Relaxed point defects in GeSiO4 (P3121)

Each is one defect in a periodic cell, named by the atoms that it adds and removes. Nearby atoms may have rearranged, and its site needn't be the most stable one. Unless it was free, the lattice is the bulk crystal's, which may come from another functional.

N in place of one O atom (Ge12NO47Si12, charge +1, atomic moments summing to 1.4 μB), loosely relaxed in r2SCAN:
72
Lattice="9.8997 0 0 4.9498 8.5734 0 0 0 11.0591" pbc="T T T"
Ge 1.389 2.29 0.035
Ge 6.301 2.329 0.009
Ge 3.824 6.607 0.012
Ge 8.756 6.694 0.062
O 7.966 2.528 0.532
O 3.018 2.532 0.59
O 5.453 6.847 0.591
O 10.405 6.864 0.605
O 5.375 1.705 1.357
O 10.315 1.711 1.365
O 7.817 6.034 1.378
O 12.768 6.001 1.352
Si 8.777 1.946 1.829
Si 3.847 1.935 1.86
Si 6.279 6.249 1.856
Si 11.247 6.241 1.858
O 3.264 0.501 2.342
O 8.19 0.519 2.322
O 5.715 4.807 2.332
O 10.66 4.808 2.338
O 3.731 2.972 3.103
O 8.657 2.988 3.069
O 6.177 7.277 3.108
O 11.157 7.258 3.118
Ge 7.204 0.003 3.677
Ge 4.714 4.298 3.679
Ge 9.656 4.287 3.679
Ge 7.206 8.564 3.688
O 6.169 1.294 4.247
O 1.255 1.309 4.257
O 3.715 5.609 4.264
O 8.643 5.58 4.278
O 5.697 3.773 5.039
O 10.632 3.761 5.049
O 13.153 8.082 5.045
O 8.182 8.049 5.053
Si 1.355 2.339 5.502
Si 6.241 2.323 5.494
Si 3.83 6.635 5.516
Si 8.751 6.609 5.529
O 7.793 2.531 5.975
O 2.861 2.572 6.036
O 5.356 6.849 6.02
O 10.292 6.826 6.001
O 5.44 1.719 6.77
O 10.408 1.687 6.755
O 7.933 6.008 6.802
O 12.889 6.036 6.778
Ge 8.739 1.775 7.215
Ge 11.261 6.277 7.341
Ge 3.816 1.954 7.376
Ge 6.294 6.243 7.374
O 8.156 0.331 7.959
O 3.188 0.432 7.961
O 5.698 4.711 7.975
O 10.673 4.743 8.006
N 8.853 3.096 8.608
O 3.787 3.07 8.729
O 6.247 7.361 8.731
O 11.168 7.352 8.73
Si 2.243 0.011 9.21
Si 4.741 4.285 9.222
Si 12.144 8.543 9.236
Si 9.806 4.438 9.323
O 1.28 1.238 9.69
O 6.308 1.257 9.665
O 3.779 5.493 9.713
O 8.75 5.55 9.76
O 10.649 3.837 10.535
O 5.693 3.854 10.471
O 13.079 8.127 10.486
O 8.123 8.19 10.488

N in place of one O atom (Ge12NO47Si12, charge +3), loosely relaxed in r2SCAN:
72
Lattice="9.8997 0 0 4.9498 8.5734 0 0 0 11.0591" pbc="T T T"
Ge 6.278 2.224 0.026
O 10.438 6.728 0.462
O 7.949 2.303 0.612
O 3.065 2.656 0.632
O 5.465 6.839 0.564
O 10.441 1.648 1.291
O 12.815 5.894 1.269
O 7.866 6.028 1.345
O 5.411 1.916 1.512
Si 8.901 1.54 1.642
Si 11.228 6.03 1.663
Si 6.348 6.308 1.818
Si 3.855 2.103 1.943
O 8.487 0.1 2.212
O 10.586 4.629 2.203
O 3.311 0.67 2.442
O 5.776 4.884 2.379
O 11.227 7.031 2.981
O 6.201 7.368 3.04
N 8.585 2.708 3.095
O 3.712 3.169 3.196
Ge 12.784 7.627 3.43
Ge 9.63 4.351 3.647
Ge 2.237 0.089 3.688
Ge 4.708 4.504 3.692
O 7.616 2.398 3.776
O 1.128 1.347 4.213
O 8.588 5.642 4.163
O 3.778 6.034 4.165
O 10.528 3.784 5.025
O 8.099 8.073 5.07
O 13.01 8.167 5.09
O 5.582 4.219 5.188
Si 11.049 2.319 5.522
Si 8.698 6.627 5.475
Si 13.655 6.799 5.741
O 10.226 6.762 5.982
O 2.639 2.542 6.099
O 5.251 7.01 6.25
O 7.628 3.016 6.446
Si 6.067 3.351 6.448
O 10.106 1.653 6.65
O 7.841 5.943 6.694
O 12.771 5.935 6.746
O 5.259 2.009 6.776
Ge 3.612 1.9 7.392
Ge 11.115 6.128 7.354
Ge 6.314 6.28 7.427
Ge 8.619 1.969 7.488
O 5.694 4.52 7.764
O 3.151 0.308 7.924
O 7.912 0.418 7.89
O 10.523 4.583 7.914
O 11.124 7.22 8.724
O 3.691 3.018 8.764
O 6.308 7.215 8.884
O 8.805 2.878 8.972
Si 4.74 4.148 9.206
Si 12.045 8.462 9.202
Si 9.692 4.204 9.265
Si 7.239 8.516 9.264
O 3.955 5.495 9.573
O 1.387 1.217 9.685
O 8.687 5.41 9.686
O 6.123 1.052 9.797
O 5.797 3.749 10.351
O 13.092 8.057 10.389
O 10.721 3.889 10.492
O 8.209 8.14 10.498
Ge 1.481 2.358 11.017
Ge 3.874 6.559 10.971
Ge 8.775 6.568 11

N in place of one O atom (Ge12NO47Si12, charge +2, atomic moments summing to 0.8 μB), loosely relaxed in r2SCAN:
72
Lattice="9.8997 0 0 4.9498 8.5734 0 0 0 11.0591" pbc="T T T"
Ge 8.761 6.545 0.012
O 7.995 2.412 0.462
O 3.209 2.593 0.601
O 5.414 6.771 0.563
O 10.363 6.871 0.619
O 10.509 1.895 1.274
O 12.707 5.92 1.3
O 7.797 5.948 1.35
Si 8.957 1.738 1.546
O 5.501 1.773 1.494
Si 6.273 6.223 1.828
Si 3.934 1.971 1.926
Si 11.218 6.284 1.858
O 8.598 0.229 2.019
O 3.303 0.543 2.355
O 5.711 4.799 2.375
O 10.546 4.92 2.461
O 6.174 7.301 3.039
O 11.282 7.482 3.008
N 8.578 2.647 3.062
O 3.819 2.946 3.228
Ge 7.602 0.029 3.448
Ge 2.237 0.014 3.645
Ge 9.507 4.266 3.712
Ge 4.696 4.372 3.732
O 7.712 1.994 3.869
O 1.179 1.295 4.202
O 3.648 5.696 4.218
O 8.428 5.509 4.28
O 10.467 3.698 5.049
O 8.116 8.03 5.03
O 13.116 8.155 5.027
O 5.708 4.062 5.147
Si 11.068 2.262 5.508
Si 8.648 6.576 5.502
Si 13.619 6.674 5.518
O 10.2 6.713 5.926
O 5.244 6.879 6.048
O 2.658 2.53 6.09
Si 6.103 3.307 6.489
O 7.669 3.02 6.556
O 10.165 1.578 6.666
O 12.786 6.043 6.745
O 5.279 1.974 6.835
O 7.827 6.013 6.801
Ge 11.132 6.172 7.309
Ge 3.611 1.89 7.401
Ge 6.211 6.293 7.36
Ge 8.704 1.958 7.528
O 5.644 4.517 7.758
O 3.14 0.299 7.929
O 7.941 0.439 7.919
O 10.556 4.627 7.887
O 11.074 7.27 8.679
O 3.652 3.019 8.768
O 6.173 7.276 8.794
O 8.962 2.873 8.994
Si 4.697 4.16 9.211
Si 7.188 8.488 9.24
Si 12.031 8.471 9.189
Si 9.796 4.234 9.27
O 3.898 5.482 9.615
O 1.406 1.228 9.696
O 6.112 1.073 9.765
O 8.77 5.391 9.752
O 5.762 3.749 10.345
O 10.9 3.966 10.442
O 13.043 8.035 10.384
O 8.119 8.057 10.478
Ge 1.611 2.419 10.973
Ge 3.789 6.546 11.03
Ge 6.305 2.234 11.056

N in place of one O atom (Ge27NO107Si27, charge -1), relaxed in r2SCAN:
162
Lattice="7.4248 -4.2867 -11.0591 0 8.5734 -11.0591 7.4248 4.2867 11.0591" pbc="T T T"
O 8.652 5.579 -17.862
O 5.709 3.744 -17.11
Si 6.287 2.322 -16.605
O 7.817 2.537 -16.112
O 7.879 5.953 -15.346
Ge 11.217 6.236 -14.758
Ge 8.762 1.967 -14.748
Ge 6.261 6.274 -14.647
O 8.149 0.436 -14.16
O 5.619 4.646 -14.242
O 10.623 4.709 -14.151
O 8.721 3.08 -13.393
O 11.196 7.36 -13.408
N 6.078 7.293 -13.247
Si 4.732 4.271 -12.952
Si 7.208 0.001 -12.91
Si 9.67 4.302 -12.896
O 6.249 1.21 -12.417
O 3.727 5.431 -12.412
O 8.734 5.519 -12.405
O 8.145 -0.432 -11.655
O 5.672 3.862 -11.677
O 3.188 8.143 -11.667
O 13.092 8.143 -11.66
O 10.614 3.86 -11.646
O 8.148 8.231 -11.629
Ge 6.289 2.347 -11.077
Ge 11.232 2.335 -11.063
Ge 3.865 6.619 -11.132
Ge 13.71 6.619 -11.066
Ge 8.731 6.682 -11.087
O 7.919 2.549 -10.475
O 10.375 6.853 -10.484
O 5.428 6.88 -10.414
O 2.884 6.035 -9.772
O 7.812 -2.554 -9.721
O 5.343 1.74 -9.725
O 10.284 1.732 -9.712
O 7.815 6.046 -9.718
O 12.747 6.02 -9.729
Si 1.371 6.245 -9.257
Si 6.283 -2.332 -9.227
Si 3.816 1.955 -9.224
Si 8.754 1.951 -9.216
Si 11.215 6.25 -9.239
Si 6.292 6.253 -9.206
O 8.185 0.519 -8.714
O 5.737 4.807 -8.717
O 10.657 4.81 -8.731
O 3.252 9.104 -8.729
O 8.193 9.107 -8.715
O 13.134 9.094 -8.735
O 6.177 -1.297 -7.983
O 3.721 2.989 -7.972
O 8.658 2.986 -7.967
O 1.264 7.265 -7.993
O 11.127 7.269 -7.977
O 6.204 7.264 -7.932
Ge 7.19 -0.016 -7.363
Ge 4.732 4.287 -7.379
Ge 9.667 4.288 -7.38
Ge 2.247 8.578 -7.388
Ge 7.203 8.578 -7.367
Ge 12.135 8.569 -7.384
O 6.188 1.3 -6.79
O 11.128 1.302 -6.789
O 3.716 5.582 -6.788
O 8.659 5.588 -6.788
O 13.626 5.583 -6.807
O 6.187 9.876 -6.783
O 11.109 9.858 -6.805
O 3.267 -0.537 -6.023
O 8.177 -0.547 -6.021
O 0.775 3.765 -6.041
O 5.727 3.765 -6.03
O 10.654 3.759 -6.028
O 3.239 8.049 -6.035
O 8.198 8.053 -6.017
Si 3.846 -1.983 -5.538
Si 8.712 -1.998 -5.51
Si 1.347 2.334 -5.538
Si 6.294 2.326 -5.533
Si 11.214 2.322 -5.524
Si 3.81 6.617 -5.538
Si 8.766 6.614 -5.532
O 5.374 -1.836 -5.086
O 10.26 -1.76 -5.046
O 7.819 2.535 -5.03
O 12.749 2.544 -5.04
O 2.871 2.562 -5.038
O 5.339 6.836 -5.041
O 10.295 6.822 -5.042
O 5.444 1.742 -4.283
O 10.381 1.713 -4.274
O 2.968 6.023 -4.281
O 7.92 6.015 -4.28
O 12.871 5.985 -4.302
O 5.43 10.306 -4.281
O 10.394 10.291 -4.294
Ge 8.742 1.898 -3.666
Ge 3.822 1.955 -3.686
Ge 13.712 1.953 -3.698
Ge 6.289 6.236 -3.693
Ge 11.248 6.221 -3.692
Ge 8.775 10.523 -3.7
O 3.163 0.443 -3.125
O 8.116 0.386 -3.093
O 13.096 0.428 -3.105
O 5.664 4.716 -3.099
O 10.619 4.693 -3.117
O 8.142 9.003 -3.107
O 8.718 11.649 -2.354
O 3.77 3.083 -2.339
O 8.721 3.058 -2.341
O 13.677 3.075 -2.348
O 11.193 7.312 -2.324
O 6.247 7.36 -2.346
Si 2.254 -0.002 -1.858
Si 12.15 -0.003 -1.855
Si 9.677 4.27 -1.862
Si 7.205 8.573 -1.853
Si 7.111 -0.056 -1.845
Si 4.728 4.292 -1.839
O 1.294 1.21 -1.357
O 11.2 1.213 -1.362
O 6.277 1.291 -1.385
O 3.764 5.507 -1.36
O 8.722 5.486 -1.365
O 6.245 9.781 -1.356
O 5.66 3.888 -0.574
O 10.618 3.855 -0.601
O 8.14 8.134 -0.6
Ge 1.343 2.33 -0.007
Ge 11.235 2.331 -0.009
Ge 6.309 2.354 -0.014
Ge 8.771 6.611 -0.018
O 2.972 2.559 0.583
O 7.927 2.597 0.61
O 12.869 2.552 0.573
O 5.44 6.844 0.584
O 10.395 6.834 0.582
O 7.917 11.129 0.57
O 10.292 1.74 1.348
O 5.354 1.759 1.343
O 7.816 6.018 1.333
Si 3.825 1.962 1.833
Si 8.764 1.967 1.846
Si 6.291 6.245 1.832
O 5.716 4.817 2.339
O 10.675 4.808 2.336
O 8.217 9.098 2.311
O 3.714 2.991 3.088
O 8.673 2.99 3.107
O 6.206 7.279 3.083
Ge 4.715 4.291 3.683
Ge 9.696 4.277 3.697
Ge 7.22 8.582 3.66
O 8.684 5.584 4.274
O 5.708 3.767 5.034
Si 6.279 2.331 5.531
O 7.806 2.553 6.022
O 7.918 6.025 6.77

N in place of one O atom (Ge27NO107Si27, atomic moments summing to 0.7 μB), loosely relaxed in r2SCAN:
162
Lattice="7.4248 -4.2867 -11.0591 0 8.5734 -11.0591 7.4248 4.2867 11.0591" pbc="T T T"
O 8.674 5.587 -17.858
O 5.721 3.762 -17.085
Si 6.297 2.328 -16.595
O 7.827 2.546 -16.105
O 7.919 5.978 -15.347
Ge 11.242 6.239 -14.751
Ge 8.771 1.955 -14.749
Ge 6.288 6.215 -14.741
O 8.153 0.43 -14.158
O 5.681 4.669 -14.166
O 10.62 4.717 -14.158
O 8.716 3.075 -13.399
O 11.2 7.363 -13.401
N 6.097 7.379 -13.337
Si 7.212 -0.001 -12.905
Si 4.732 4.262 -12.911
Si 9.674 4.287 -12.91
O 6.252 1.209 -12.412
O 3.76 5.461 -12.41
O 8.717 5.508 -12.419
O 5.675 3.851 -11.65
O 3.206 8.137 -11.655
O 8.15 -0.43 -11.649
O 10.605 3.87 -11.644
O 8.119 8.133 -11.63
O 13.096 8.144 -11.65
Ge 6.296 2.327 -11.059
Ge 11.238 2.346 -11.062
Ge 3.834 6.608 -11.083
Ge 8.769 6.612 -11.052
O 7.927 2.551 -10.469
O 5.461 6.824 -10.478
O 10.4 6.842 -10.475
O 7.826 -2.554 -9.713
O 5.348 1.729 -9.708
O 10.297 1.739 -9.709
O 2.885 6.021 -9.724
O 7.827 6.009 -9.703
O 12.772 6.022 -9.716
Si 6.297 -2.332 -9.219
Si 3.819 1.954 -9.217
Si 8.769 1.955 -9.213
Si 1.358 6.241 -9.229
Si 6.295 6.233 -9.216
Si 11.245 6.244 -9.218
O 8.199 0.521 -8.716
O 5.727 4.799 -8.717
O 10.673 4.809 -8.724
O 3.26 9.097 -8.728
O 8.198 9.101 -8.725
O 13.149 9.094 -8.727
O 6.196 -1.301 -7.966
O 3.72 2.982 -7.962
O 8.67 2.986 -7.96
O 1.26 7.269 -7.973
O 6.199 7.27 -7.969
O 11.145 7.275 -7.967
Ge 7.204 -0.005 -7.367
Ge 4.726 4.283 -7.371
Ge 9.679 4.287 -7.373
Ge 2.26 8.574 -7.382
Ge 7.203 8.573 -7.377
Ge 12.156 8.574 -7.375
O 6.195 1.298 -6.781
O 11.144 1.304 -6.787
O 3.721 5.588 -6.786
O 8.67 5.589 -6.788
O 13.624 5.591 -6.795
O 6.194 9.875 -6.789
O 11.14 9.873 -6.793
O 3.253 -0.523 -6.019
O 8.19 -0.531 -6.013
O 0.773 3.769 -6.025
O 5.72 3.762 -6.019
O 10.671 3.766 -6.021
O 3.249 8.054 -6.027
O 8.197 8.051 -6.026
Si 3.823 -1.963 -5.535
Si 8.759 -1.973 -5.53
Si 1.347 2.335 -5.531
Si 6.294 2.327 -5.528
Si 11.245 2.33 -5.531
Si 3.819 6.618 -5.532
Si 8.771 6.616 -5.533
O 5.354 -1.758 -5.05
O 10.289 -1.741 -5.041
O 7.823 2.547 -5.037
O 12.775 2.548 -5.039
O 2.875 2.557 -5.037
O 5.35 6.838 -5.043
O 10.301 6.831 -5.041
O 5.453 1.729 -4.271
O 10.406 1.726 -4.276
O 2.979 6.019 -4.277
O 7.929 6.017 -4.278
O 12.882 6.004 -4.285
O 5.449 10.304 -4.279
O 10.403 10.299 -4.282
Ge 3.822 1.964 -3.683
Ge 8.778 1.957 -3.688
Ge 13.725 1.951 -3.689
Ge 6.298 6.242 -3.69
Ge 11.252 6.226 -3.694
Ge 8.774 10.524 -3.692
O 3.208 0.437 -3.098
O 8.148 0.432 -3.092
O 13.1 0.429 -3.1
O 5.671 4.722 -3.098
O 10.627 4.704 -3.104
O 8.148 9.003 -3.101
O 3.779 3.086 -2.332
O 8.731 3.07 -2.334
O 13.681 3.072 -2.339
O 11.201 7.332 -2.333
O 6.251 7.363 -2.34
O 8.732 11.65 -2.345
Si 2.266 -0.001 -1.847
Si 7.208 0.046 -1.822
Si 12.159 0 -1.847
Si 4.729 4.306 -1.841
Si 9.687 4.285 -1.846
Si 7.209 8.575 -1.846
O 1.309 1.211 -1.353
O 11.2 1.211 -1.352
O 6.299 1.304 -1.365
O 3.766 5.518 -1.358
O 8.727 5.496 -1.355
O 6.25 9.788 -1.355
O 5.664 3.905 -0.573
O 10.625 3.857 -0.589
O 8.146 8.143 -0.591
Ge 1.35 2.333 -0.002
Ge 11.25 2.335 -0.002
Ge 6.303 2.39 0.014
Ge 8.772 6.62 -0.006
Ge 6.301 10.909 -0.004
O 2.981 2.558 0.585
O 7.937 2.581 0.603
O 12.882 2.554 0.584
O 10.402 6.837 0.587
O 5.445 6.854 0.586
O 7.932 11.127 0.58
O 10.3 1.735 1.35
O 5.355 1.752 1.347
O 7.818 6.023 1.343
Si 3.823 1.962 1.84
Si 6.291 6.251 1.837
Si 8.776 1.965 1.852
O 5.722 4.815 2.333
O 10.674 4.806 2.338
O 8.208 9.095 2.328
O 3.721 2.99 3.094
O 8.674 2.988 3.109
O 6.199 7.279 3.092
Ge 4.728 4.291 3.683
Ge 9.684 4.29 3.692
Ge 7.211 8.579 3.677
O 8.674 5.592 4.274
O 5.72 3.766 5.035
Si 6.292 2.329 5.526
O 7.821 2.55 6.019
O 7.932 6.019 6.782

Bi in place of one Ge atom (BiGe11O48Si12, charge -1), loosely relaxed in r2SCAN:
72
Lattice="9.8997 0 0 4.9498 8.5734 0 0 0 11.0591" pbc="T T T"
Ge 8.757 6.612 0.047
Ge 1.341 2.293 0.066
O 7.927 2.328 0.483
O 5.482 6.742 0.507
O 2.993 2.567 0.566
O 10.391 6.765 0.646
O 5.327 1.583 1.267
O 7.8 5.918 1.333
O 12.8 6.044 1.353
O 10.315 1.735 1.46
Si 3.806 1.832 1.79
Si 8.746 2.023 1.846
Si 6.253 6.072 1.786
Si 11.28 6.216 1.893
O 5.64 4.599 2.148
O 3.119 0.446 2.213
O 8.324 0.586 2.479
O 10.843 4.787 2.491
O 8.541 3.255 2.862
O 3.763 2.82 3.094
O 6.049 6.94 3.105
O 11.181 7.308 3.09
Ge 4.733 4.191 3.598
Ge 12.208 8.553 3.726
Bi 1.743 0.208 3.794
Ge 9.777 4.192 3.768
O 3.74 5.481 4.249
O 6.256 1.283 4.295
O 10.594 2.675 4.338
O 8.78 5.531 4.328
O 5.745 3.749 4.972
O 13.257 7.975 5.006
O 8.149 8.02 5.072
Si 6.305 2.336 5.521
Si 3.881 6.513 5.502
Si 8.796 6.636 5.533
O 10.904 4.591 5.746
Si 11.186 3.007 5.837
O 2.849 2.579 5.985
O 5.412 6.778 5.985
O 7.816 2.582 6.055
O 10.264 7.026 6.114
O 5.428 1.734 6.747
O 7.978 5.943 6.791
O 12.968 5.97 6.781
O 10.419 2.024 6.895
Ge 11.237 5.991 7.173
Ge 3.793 1.916 7.322
Ge 8.747 2.018 7.439
Ge 6.351 6.193 7.358
O 3.129 0.431 7.945
O 8.211 0.433 7.924
O 5.682 4.683 7.942
O 10.755 4.643 8.22
O 11.322 7.19 8.557
O 3.772 3.024 8.679
O 6.253 7.33 8.704
O 8.636 3.123 8.793
Si 12.17 8.425 9.093
Si 4.755 4.206 9.188
Si 7.192 8.548 9.227
Si 9.658 4.277 9.328
O 6.217 1.035 9.616
O 3.785 5.372 9.735
O 8.71 5.519 9.735
O 1.272 1.164 9.772
O 5.727 3.704 10.384
O 13.114 8.059 10.38
O 8.169 8.13 10.455
O 10.477 3.787 10.643
Ge 6.287 2.153 10.968
Ge 3.831 6.559 11.017

Bi in place of one Ge atom (BiGe11O48Si12, atomic moments summing to 0.9 μB), loosely relaxed in r2SCAN:
72
Lattice="9.8997 0 0 4.9498 8.5734 0 0 0 11.0591" pbc="T T T"
Ge 1.378 2.355 0.02
Ge 8.72 6.621 0.045
O 3.04 2.59 0.521
O 5.472 6.672 0.452
O 7.997 2.6 0.589
O 10.355 6.85 0.62
O 5.433 1.73 1.287
O 12.76 6.009 1.298
O 10.365 1.831 1.436
O 7.778 5.954 1.379
Si 3.886 1.887 1.726
Si 6.198 6.03 1.754
Si 11.253 6.263 1.838
Si 8.817 2.068 1.893
O 3.33 0.4 2.046
O 5.623 4.567 2.18
O 8.298 0.616 2.391
O 10.703 4.846 2.401
O 3.733 2.781 3.09
O 8.638 3.147 3.101
O 5.869 6.935 3.059
O 11.213 7.316 3.066
Ge 4.698 4.148 3.628
Bi 2.069 0.003 3.688
Ge 7.293 0.001 3.687
Ge 9.649 4.428 3.742
O 6.261 1.26 4.302
O 10.809 1.652 4.303
O 3.688 5.431 4.267
O 8.679 5.792 4.278
O 5.748 3.728 4.972
O 13.245 7.96 4.986
O 10.574 4.013 5.194
O 8.291 8.176 5.323
Si 6.301 2.311 5.532
Si 3.868 6.506 5.477
Si 11.145 2.547 5.613
Si 8.837 6.685 5.641
O 5.418 6.741 5.931
O 2.827 2.609 5.982
O 7.809 2.562 6.071
O 10.386 6.832 6.079
O 5.406 1.72 6.75
O 7.991 5.984 6.846
O 12.951 5.97 6.781
O 10.423 1.898 6.914
Ge 3.77 1.948 7.32
Ge 6.328 6.218 7.348
Ge 8.759 2.003 7.437
Ge 11.335 6.201 7.409
O 5.673 4.702 7.914
O 8.205 0.432 7.961
O 3.142 0.46 7.979
O 10.665 4.71 8.027
O 3.776 3.055 8.681
O 11.282 7.343 8.74
O 6.191 7.382 8.66
O 8.685 3.123 8.782
Si 2.2 -0.001 9.215
Si 7.266 0 9.214
Si 4.734 4.262 9.164
Si 9.685 4.31 9.262
O 3.732 5.449 9.644
O 6.329 1.23 9.684
O 8.726 5.519 9.739
O 1.241 1.191 9.767
O 5.709 3.859 10.402
O 10.62 3.871 10.516
O 8.092 8.111 10.45
O 13.151 8.139 10.471
Ge 6.38 2.369 11.019
Ge 3.808 6.568 10.991

Bi in place of one Ge atom (BiGe26O108Si27, charge +1), relaxed in r2SCAN:
162
Lattice="7.4248 -4.2867 -11.0591 0 8.5734 -11.0591 7.4248 4.2867 11.0591" pbc="T T T"
O 8.475 5.818 -17.837
O 5.789 3.746 -17.11
Si 6.327 2.301 -16.608
O 7.878 2.528 -16.134
O 7.918 6.095 -15.265
Ge 8.781 1.934 -14.736
Ge 11.244 6.246 -14.741
Ge 6.262 6.263 -14.701
O 8.133 0.424 -14.157
O 10.609 4.729 -14.157
O 5.672 4.721 -14.143
O 8.717 3.085 -13.417
O 6.223 7.39 -13.361
O 11.187 7.377 -13.404
Si 7.187 0 -12.903
Si 4.73 4.277 -12.893
Si 9.672 4.293 -12.901
O 6.24 1.217 -12.405
O 3.763 5.485 -12.4
O 8.717 5.504 -12.404
O 10.615 3.855 -11.654
O 13.091 8.139 -11.657
O 8.131 -0.424 -11.646
O 5.67 3.863 -11.636
O 3.182 8.133 -11.646
O 8.152 8.158 -11.647
Ge 6.291 2.337 -11.052
Ge 3.82 6.616 -11.063
Ge 8.772 6.633 -11.058
Ge 13.685 6.598 -11.101
O 7.925 2.557 -10.475
O 10.404 6.848 -10.472
O 5.434 6.859 -10.454
O 7.875 -2.53 -9.67
O 10.294 1.732 -9.715
O 5.341 1.758 -9.693
O 2.855 6.024 -9.698
O 7.818 6.033 -9.711
O 12.775 6.016 -9.722
Si 1.291 6.093 -9.312
Si 6.325 -2.3 -9.195
Si 3.811 1.982 -9.202
Si 8.77 1.969 -9.219
Si 11.248 6.247 -9.22
Si 6.295 6.26 -9.211
O 3.358 9.054 -8.936
O 8.202 0.536 -8.704
O 5.711 4.83 -8.717
O 10.68 4.813 -8.723
O 8.226 9.097 -8.727
O 13.214 9.116 -8.688
O 6.204 -1.261 -7.95
O 3.7 3.03 -7.958
O 8.666 2.998 -7.968
O 1.048 7.05 -7.968
O 6.204 7.292 -7.959
O 11.174 7.283 -7.97
Ge 7.174 0.069 -7.364
Ge 4.719 4.319 -7.37
Ge 9.685 4.287 -7.376
Bi 2.191 8.575 -7.372
Ge 7.241 8.574 -7.371
Ge 12.182 8.574 -7.37
O 11.123 1.259 -6.787
O 6.162 1.373 -6.796
O 8.69 5.596 -6.785
O 13.63 5.552 -6.797
O 3.73 5.662 -6.784
O 6.203 9.856 -6.786
O 11.171 9.865 -6.772
O 3.254 -0.525 -6.018
O 8.148 -0.386 -5.954
O 10.679 3.744 -6.037
O 0.773 3.752 -6.036
O 5.688 3.812 -5.997
O 8.225 8.051 -6.014
O 3.352 8.092 -5.804
Si 3.822 -1.96 -5.523
Si 1.345 2.319 -5.525
Si 11.235 2.305 -5.541
Si 6.275 2.375 -5.516
Si 8.811 6.618 -5.528
Si 8.715 -1.801 -5.431
Si 3.886 6.563 -5.442
O 12.766 2.524 -5.051
O 5.35 -1.733 -5.022
O 10.281 -1.735 -5.049
O 2.871 2.555 -5.03
O 7.806 2.589 -5.027
O 5.415 6.789 -5.006
O 10.346 6.833 -5.049
O 5.448 1.747 -4.269
O 10.387 1.71 -4.29
O 7.996 6.003 -4.26
O 12.922 6.02 -4.276
O 5.435 10.288 -4.29
O 10.404 10.299 -4.271
O 3.003 5.962 -4.232
Ge 13.717 1.947 -3.692
Ge 3.818 1.955 -3.678
Ge 8.764 1.965 -3.693
Ge 6.374 6.196 -3.652
Ge 11.283 6.227 -3.691
Ge 8.771 10.516 -3.686
O 3.193 0.432 -3.09
O 8.152 0.431 -3.105
O 13.097 0.422 -3.106
O 5.699 4.688 -3.096
O 10.655 4.707 -3.1
O 8.154 8.991 -3.095
O 3.78 3.077 -2.328
O 8.748 3.078 -2.335
O 13.665 3.071 -2.342
O 6.278 7.329 -2.321
O 11.216 7.346 -2.34
O 8.717 11.646 -2.343
Si 12.153 0.011 -1.851
Si 2.247 -0.004 -1.845
Si 7.216 0.015 -1.843
Si 4.743 4.287 -1.843
Si 9.712 4.287 -1.843
Si 7.216 8.56 -1.842
O 6.278 1.247 -1.366
O 3.78 5.498 -1.36
O 8.747 5.497 -1.353
O 6.223 9.759 -1.383
O 1.292 1.206 -1.332
O 11.214 1.23 -1.349
O 5.698 3.886 -0.588
O 10.652 3.867 -0.584
O 8.15 8.143 -0.578
Ge 11.28 2.346 0.004
Ge 1.354 2.352 -0.009
Ge 6.375 2.378 -0.034
Ge 3.816 6.618 -0.009
Ge 8.763 6.609 0.007
O 3.001 2.608 0.547
O 7.917 11.055 0.522
O 7.996 2.571 0.576
O 12.92 2.552 0.59
O 5.447 6.827 0.583
O 10.386 6.862 0.605
O 5.415 1.783 1.319
O 7.806 5.985 1.342
O 10.345 1.74 1.363
Si 3.887 2.011 1.756
Si 8.811 1.957 1.844
Si 6.275 6.201 1.831
O 5.69 4.764 2.314
O 8.154 8.964 2.273
O 10.681 4.831 2.355
O 3.731 2.913 3.097
O 8.691 2.98 3.099
O 6.163 7.205 3.108
Ge 4.719 4.257 3.684
Ge 9.685 4.288 3.693
Ge 7.175 8.507 3.68
O 8.667 5.579 4.281
O 5.709 3.745 5.033
Si 6.294 2.315 5.526
O 7.818 2.54 6.024
O 7.927 6.014 6.79

V in place of one Ge atom (Ge11O48Si12V, charge +1), loosely relaxed in r2SCAN:
72
Lattice="9.8997 0 0 4.9498 8.5734 0 0 0 11.0591" pbc="T T T"
O 2.961 2.543 0.576
O 7.936 2.547 0.584
O 5.434 6.842 0.583
O 10.408 6.856 0.584
O 5.353 1.749 1.345
O 10.306 1.715 1.35
O 7.838 6.017 1.318
O 12.773 6.023 1.357
Si 8.769 1.929 1.833
Si 3.844 2.039 1.82
Si 6.305 6.198 1.772
Si 11.241 6.247 1.84
O 8.197 0.497 2.333
O 10.666 4.804 2.313
O 3.256 0.597 2.418
O 5.756 4.812 2.37
O 6.254 7.311 3.028
O 8.687 2.943 3.102
O 3.716 3.038 3.082
O 11.131 7.269 3.102
V 2.26 0 3.687
Ge 7.191 0.001 3.687
Ge 4.733 4.313 3.713
Ge 9.685 4.26 3.654
O 1.298 1.262 4.335
O 6.178 1.306 4.267
O 8.67 5.538 4.285
O 3.737 5.634 4.263
O 10.704 3.761 5
O 8.198 7.976 4.961
O 13.145 8.078 5.043
O 5.713 3.771 5.057
Si 6.289 2.328 5.529
Si 13.72 6.645 5.536
Si 11.253 2.371 5.591
Si 8.794 6.534 5.55
O 2.887 2.55 6.046
O 7.822 2.549 6.01
O 10.303 6.826 6.026
O 5.36 6.854 6.014
O 5.458 1.718 6.786
O 10.383 1.726 6.78
O 7.913 6.019 6.792
O 12.888 6.025 6.784
Ge 3.842 1.949 7.405
Ge 8.746 1.944 7.374
Ge 6.277 6.237 7.383
Ge 11.262 6.236 7.386
O 10.625 4.702 7.938
O 3.191 0.42 7.95
O 8.135 0.417 7.957
O 5.664 4.71 7.966
O 8.721 3.069 8.719
O 6.249 7.354 8.732
O 11.19 7.354 8.734
O 3.78 3.066 8.752
Si 2.253 -0.001 9.213
Si 7.195 0.002 9.216
Si 4.729 4.292 9.229
Si 9.683 4.282 9.198
O 1.294 1.217 9.691
O 6.237 1.222 9.696
O 3.765 5.506 9.705
O 8.731 5.508 9.674
O 5.668 3.873 10.492
O 10.615 3.862 10.462
O 8.138 8.153 10.48
O 13.083 8.158 10.476
Ge 6.308 2.341 11.044
Ge 11.226 2.332 11.042
Ge 8.793 6.623 11.022
Ge 13.694 6.628 11.052
